Relaxed structures from a DFT study of AlClF adsorbed on Al-terminated RuAl(100)

They can include metastable forms and reference structures, such as a clean host or a free molecule. Learned potentials proposed many of the starting structures, and made any amorphous part.

A slab (Al49ClFRu36), relaxed in rev-vdW-DF2 with the first 48 atoms held:
87
Lattice="10.7907 0 0 -4.1503 9.9606 0 0 0 25" pbc="T T F"
Al 0 0 6
Al 4.15 0.83 6
Al 8.3 1.66 6
Al 1.66 2.49 6
Al 5.81 3.32 6
Al -0.83 4.15 6
Al 3.32 4.98 6
Al 7.471 5.81 6
Al 0.83 6.64 6
Al 4.98 7.471 6
Al -1.66 8.3 6
Al 2.49 9.131 6
Ru 2.075 0.415 7.496
Ru 6.225 1.245 7.496
Ru -0.415 2.075 7.496
Ru 3.735 2.905 7.496
Ru 7.886 3.735 7.496
Ru 1.245 4.565 7.496
Ru 5.395 5.395 7.496
Ru -1.245 6.225 7.496
Ru 2.905 7.056 7.496
Ru 7.055 7.886 7.496
Ru 0.415 8.716 7.496
Ru 4.565 9.546 7.496
Al 0 0 8.993
Al 4.15 0.83 8.993
Al 8.3 1.66 8.993
Al 1.66 2.49 8.993
Al 5.81 3.32 8.993
Al -0.83 4.15 8.993
Al 3.32 4.98 8.993
Al 7.471 5.81 8.993
Al 0.83 6.64 8.993
Al 4.98 7.471 8.993
Al -1.66 8.3 8.993
Al 2.49 9.131 8.993
Ru 2.075 0.415 10.489
Ru 6.225 1.245 10.489
Ru -0.415 2.075 10.489
Ru 3.735 2.905 10.489
Ru 7.886 3.735 10.489
Ru 1.245 4.565 10.489
Ru 5.395 5.395 10.489
Ru -1.245 6.225 10.489
Ru 2.905 7.056 10.489
Ru 7.055 7.886 10.489
Ru 0.415 8.716 10.489
Ru 4.565 9.546 10.489
Al 0.006 0.009 11.973
Al 4.148 0.837 11.99
Al 8.304 1.663 11.977
Al 1.67 2.49 11.991
Al 5.796 3.312 11.985
Al -0.836 4.144 11.973
Al 3.32 4.96 11.972
Al 7.477 5.808 11.963
Al 0.829 6.638 11.966
Al 4.979 7.475 11.96
Al -1.66 8.311 11.971
Al 2.488 9.141 11.969
Ru 2.079 0.433 13.548
Ru 6.216 1.258 13.534
Ru 7.87 3.736 13.538
Ru 1.245 4.558 13.52
Ru 5.4 5.394 13.491
Ru -1.25 6.227 13.522
Ru 2.907 7.059 13.51
Ru 7.052 7.885 13.512
Ru 0.416 8.709 13.528
Ru 4.572 9.543 13.528
Ru -0.404 2.08 13.551
Ru 3.73 2.881 13.594
Al 0.015 -0.001 14.794
Al 8.293 1.659 14.794
Al -0.831 4.157 14.789
Al 3.332 4.992 14.773
Al 7.458 5.815 14.793
Al 0.834 6.63 14.785
Al 4.984 7.454 14.786
Al -1.668 8.31 14.782
Al 2.492 9.14 14.778
Al 4.157 0.763 14.898
Al 1.649 2.504 14.934
Al 5.815 3.355 14.89
F 4.189 0.937 16.749
Al 4.237 2.789 17.001
Cl 1.865 2.73 17.325

A slab (Al49ClFRu36), relaxed in rev-vdW-DF2 with the first 48 atoms held:
87
Lattice="10.7907 0 0 -4.1503 9.9606 0 0 0 25" pbc="T T F"
Al 0 0 6
Al 4.15 0.83 6
Al 8.3 1.66 6
Al 1.66 2.49 6
Al 5.81 3.32 6
Al -0.83 4.15 6
Al 3.32 4.98 6
Al 7.471 5.81 6
Al 0.83 6.64 6
Al 4.98 7.471 6
Al -1.66 8.3 6
Al 2.49 9.131 6
Ru 2.075 0.415 7.496
Ru 6.225 1.245 7.496
Ru -0.415 2.075 7.496
Ru 3.735 2.905 7.496
Ru 7.886 3.735 7.496
Ru 1.245 4.565 7.496
Ru 5.395 5.395 7.496
Ru -1.245 6.225 7.496
Ru 2.905 7.056 7.496
Ru 7.055 7.886 7.496
Ru 0.415 8.716 7.496
Ru 4.565 9.546 7.496
Al 0 0 8.993
Al 4.15 0.83 8.993
Al 8.3 1.66 8.993
Al 1.66 2.49 8.993
Al 5.81 3.32 8.993
Al -0.83 4.15 8.993
Al 3.32 4.98 8.993
Al 7.471 5.81 8.993
Al 0.83 6.64 8.993
Al 4.98 7.471 8.993
Al -1.66 8.3 8.993
Al 2.49 9.131 8.993
Ru 2.075 0.415 10.489
Ru 6.225 1.245 10.489
Ru -0.415 2.075 10.489
Ru 3.735 2.905 10.489
Ru 7.886 3.735 10.489
Ru 1.245 4.565 10.489
Ru 5.395 5.395 10.489
Ru -1.245 6.225 10.489
Ru 2.905 7.056 10.489
Ru 7.055 7.886 10.489
Ru 0.415 8.716 10.489
Ru 4.565 9.546 10.489
Al 0.005 0.007 11.972
Al 4.153 0.838 11.989
Al 8.302 1.662 11.978
Al 1.674 2.49 11.986
Al 5.799 3.314 11.99
Al -0.844 4.143 11.969
Al 3.324 4.962 11.973
Al 7.469 5.805 11.968
Al 0.829 6.643 11.961
Al 4.98 7.469 11.965
Al -1.661 8.31 11.969
Al 2.491 9.142 11.972
Ru 2.085 0.434 13.533
Ru 6.221 1.26 13.546
Ru -0.405 2.08 13.542
Ru 7.869 3.733 13.548
Ru 1.235 4.564 13.495
Ru 5.394 5.385 13.518
Ru -1.249 6.227 13.517
Ru 2.906 7.059 13.512
Ru 7.052 7.886 13.514
Ru 0.417 8.71 13.527
Ru 4.577 9.542 13.53
Ru 3.745 2.885 13.592
Al 0.022 0.003 14.797
Al 8.295 1.656 14.793
Al -0.834 4.158 14.792
Al 3.301 4.986 14.775
Al 7.462 5.814 14.789
Al 0.831 6.63 14.784
Al 4.983 7.452 14.79
Al -1.666 8.309 14.777
Al 2.494 9.141 14.782
Al 4.176 0.768 14.895
Al 1.641 2.521 14.893
Al 5.811 3.336 14.931
F 4.079 0.909 16.746
Al 3.312 2.594 17.01
Cl 5.524 3.464 17.321

A slab (Al49ClFRu36), relaxed in rev-vdW-DF2 with the first 48 atoms held:
87
Lattice="10.7907 0 0 -4.1503 9.9606 0 0 0 25" pbc="T T F"
Al 0 0 6
Al 4.15 0.83 6
Al 8.3 1.66 6
Al 1.66 2.49 6
Al 5.81 3.32 6
Al -0.83 4.15 6
Al 3.32 4.98 6
Al 7.471 5.81 6
Al 0.83 6.64 6
Al 4.98 7.471 6
Al -1.66 8.3 6
Al 2.49 9.131 6
Ru 2.075 0.415 7.496
Ru 6.225 1.245 7.496
Ru -0.415 2.075 7.496
Ru 3.735 2.905 7.496
Ru 7.886 3.735 7.496
Ru 1.245 4.565 7.496
Ru 5.395 5.395 7.496
Ru -1.245 6.225 7.496
Ru 2.905 7.056 7.496
Ru 7.055 7.886 7.496
Ru 0.415 8.716 7.496
Ru 4.565 9.546 7.496
Al 0 0 8.993
Al 4.15 0.83 8.993
Al 8.3 1.66 8.993
Al 1.66 2.49 8.993
Al 5.81 3.32 8.993
Al -0.83 4.15 8.993
Al 3.32 4.98 8.993
Al 7.471 5.81 8.993
Al 0.83 6.64 8.993
Al 4.98 7.471 8.993
Al -1.66 8.3 8.993
Al 2.49 9.131 8.993
Ru 2.075 0.415 10.489
Ru 6.225 1.245 10.489
Ru -0.415 2.075 10.489
Ru 3.735 2.905 10.489
Ru 7.886 3.735 10.489
Ru 1.245 4.565 10.489
Ru 5.395 5.395 10.489
Ru -1.245 6.225 10.489
Ru 2.905 7.056 10.489
Ru 7.055 7.886 10.489
Ru 0.415 8.716 10.489
Ru 4.565 9.546 10.489
Al 5.795 3.317 11.947
Al 4.152 0.835 11.952
Al 8.302 1.658 11.953
Al 1.652 2.513 11.983
Al -0.807 4.156 11.991
Al 3.296 4.983 11.992
Al 7.491 5.819 11.952
Al 0.839 6.621 12.003
Al 4.973 7.471 11.958
Al -1.656 8.287 11.954
Al 2.487 9.128 11.96
Al 6.639 9.958 11.953
Ru 2.077 0.392 13.489
Ru 6.222 1.256 13.517
Ru -0.409 2.082 13.515
Ru 3.714 2.914 13.508
Ru 7.856 3.73 13.492
Ru 5.428 5.402 13.492
Ru -1.21 6.218 13.529
Ru 2.886 7.048 13.537
Ru 7.055 7.882 13.525
Ru 0.411 8.736 13.524
Ru 4.567 9.548 13.503
Ru 1.246 4.568 14.075
Al 4.154 0.845 14.776
Al 8.302 1.651 14.773
Al 1.69 2.31 14.838
Al 5.789 3.312 14.776
Al -1.014 4.104 14.842
Al 3.51 5.019 14.841
Al 7.5 5.821 14.774
Al 4.97 7.48 14.773
Al -1.673 8.291 14.773
Al 2.505 9.149 14.772
Al 6.631 9.958 14.775
Al 0.793 6.859 14.955
Al 1.222 4.708 16.463
F 0.874 6.442 16.849
Cl 1.451 3.646 18.29

A slab (Al49ClFRu36), relaxed in rev-vdW-DF2 with the first 48 atoms held:
87
Lattice="10.7907 0 0 -4.1503 9.9606 0 0 0 25" pbc="T T F"
Al 0 0 6
Al 4.15 0.83 6
Al 8.3 1.66 6
Al 1.66 2.49 6
Al 5.81 3.32 6
Al -0.83 4.15 6
Al 3.32 4.98 6
Al 7.471 5.81 6
Al 0.83 6.64 6
Al 4.98 7.471 6
Al -1.66 8.3 6
Al 2.49 9.131 6
Ru 2.075 0.415 7.496
Ru 6.225 1.245 7.496
Ru -0.415 2.075 7.496
Ru 3.735 2.905 7.496
Ru 7.886 3.735 7.496
Ru 1.245 4.565 7.496
Ru 5.395 5.395 7.496
Ru -1.245 6.225 7.496
Ru 2.905 7.056 7.496
Ru 7.055 7.886 7.496
Ru 0.415 8.716 7.496
Ru 4.565 9.546 7.496
Al 0 0 8.993
Al 4.15 0.83 8.993
Al 8.3 1.66 8.993
Al 1.66 2.49 8.993
Al 5.81 3.32 8.993
Al -0.83 4.15 8.993
Al 3.32 4.98 8.993
Al 7.471 5.81 8.993
Al 0.83 6.64 8.993
Al 4.98 7.471 8.993
Al -1.66 8.3 8.993
Al 2.49 9.131 8.993
Ru 2.075 0.415 10.489
Ru 6.225 1.245 10.489
Ru -0.415 2.075 10.489
Ru 3.735 2.905 10.489
Ru 7.886 3.735 10.489
Ru 1.245 4.565 10.489
Ru 5.395 5.395 10.489
Ru -1.245 6.225 10.489
Ru 2.905 7.056 10.489
Ru 7.055 7.886 10.489
Ru 0.415 8.716 10.489
Ru 4.565 9.546 10.489
Al 1.645 2.487 11.947
Al 0.002 0.005 11.952
Al 4.151 0.828 11.953
Al 8.292 1.683 11.983
Al 5.833 3.326 11.991
Al -0.854 4.153 11.992
Al 3.341 4.989 11.952
Al 7.479 5.791 12.003
Al 0.823 6.641 11.958
Al 4.984 7.457 11.954
Al -1.663 8.298 11.96
Al 2.488 9.128 11.953
Ru 2.071 0.426 13.517
Ru 6.231 1.252 13.515
Ru -0.437 2.085 13.508
Ru 3.705 2.9 13.491
Ru 1.276 4.572 13.493
Ru 5.431 5.389 13.528
Ru -1.265 6.218 13.537
Ru 2.904 7.052 13.525
Ru 7.051 7.907 13.523
Ru 0.416 8.718 13.503
Ru 4.566 9.523 13.489
Ru 7.885 3.738 14.079
Al 0.003 0.015 14.776
Al 4.151 0.821 14.773
Al 8.329 1.48 14.839
Al 1.638 2.482 14.776
Al 5.625 3.274 14.841
Al -0.642 4.189 14.845
Al 3.349 4.991 14.774
Al 0.819 6.65 14.773
Al 4.967 7.461 14.773
Al -1.645 8.319 14.772
Al 2.48 9.128 14.775
Al 7.433 6.03 14.955
Al 7.855 3.882 16.467
F 7.511 5.618 16.847
Cl 8.037 2.83 18.304

A slab (Al49ClFRu36), relaxed in rev-vdW-DF2 with the first 48 atoms held:
87
Lattice="10.7907 0 0 -4.1503 9.9606 0 0 0 25" pbc="T T F"
Al 0 0 6
Al 4.15 0.83 6
Al 8.3 1.66 6
Al 1.66 2.49 6
Al 5.81 3.32 6
Al -0.83 4.15 6
Al 3.32 4.98 6
Al 7.471 5.81 6
Al 0.83 6.64 6
Al 4.98 7.471 6
Al -1.66 8.3 6
Al 2.49 9.131 6
Ru 2.075 0.415 7.496
Ru 6.225 1.245 7.496
Ru -0.415 2.075 7.496
Ru 3.735 2.905 7.496
Ru 7.886 3.735 7.496
Ru 1.245 4.565 7.496
Ru 5.395 5.395 7.496
Ru -1.245 6.225 7.496
Ru 2.905 7.056 7.496
Ru 7.055 7.886 7.496
Ru 0.415 8.716 7.496
Ru 4.565 9.546 7.496
Al 0 0 8.993
Al 4.15 0.83 8.993
Al 8.3 1.66 8.993
Al 1.66 2.49 8.993
Al 5.81 3.32 8.993
Al -0.83 4.15 8.993
Al 3.32 4.98 8.993
Al 7.471 5.81 8.993
Al 0.83 6.64 8.993
Al 4.98 7.471 8.993
Al -1.66 8.3 8.993
Al 2.49 9.131 8.993
Ru 2.075 0.415 10.489
Ru 6.225 1.245 10.489
Ru -0.415 2.075 10.489
Ru 3.735 2.905 10.489
Ru 7.886 3.735 10.489
Ru 1.245 4.565 10.489
Ru 5.395 5.395 10.489
Ru -1.245 6.225 10.489
Ru 2.905 7.056 10.489
Ru 7.055 7.886 10.489
Ru 0.415 8.716 10.489
Ru 4.565 9.546 10.489
Al 0.845 6.644 11.947
Al 0.002 0.003 11.953
Al 4.153 0.832 11.96
Al 8.296 1.674 11.954
Al 1.667 2.489 11.958
Al 5.801 3.34 12.003
Al -0.851 4.142 11.952
Al 3.344 4.977 11.992
Al 7.447 5.805 11.991
Al 4.989 7.448 11.983
Al -1.661 8.302 11.953
Al 2.488 9.126 11.952
Ru 2.074 0.413 13.503
Ru 6.229 1.224 13.523
Ru -0.414 2.079 13.525
Ru 3.755 2.912 13.538
Ru 7.85 3.742 13.528
Ru 1.213 4.558 13.492
Ru -1.215 6.23 13.492
Ru 2.927 7.046 13.508
Ru 7.05 7.879 13.515
Ru 0.418 8.705 13.517
Ru 4.564 9.568 13.49
Ru 5.395 5.392 14.078
Al 0.01 0.002 14.775
Al 4.136 0.812 14.772
Al 8.313 1.669 14.773
Al 1.671 2.481 14.773
Al -0.859 4.139 14.774
Al 3.132 4.942 14.844
Al 7.655 5.856 14.842
Al 0.852 6.648 14.776
Al 4.951 7.65 14.839
Al -1.661 8.31 14.773
Al 2.487 9.115 14.776
Al 5.848 3.101 14.956
Al 5.424 5.249 16.467
F 5.771 3.512 16.846
Cl 5.236 6.301 18.302
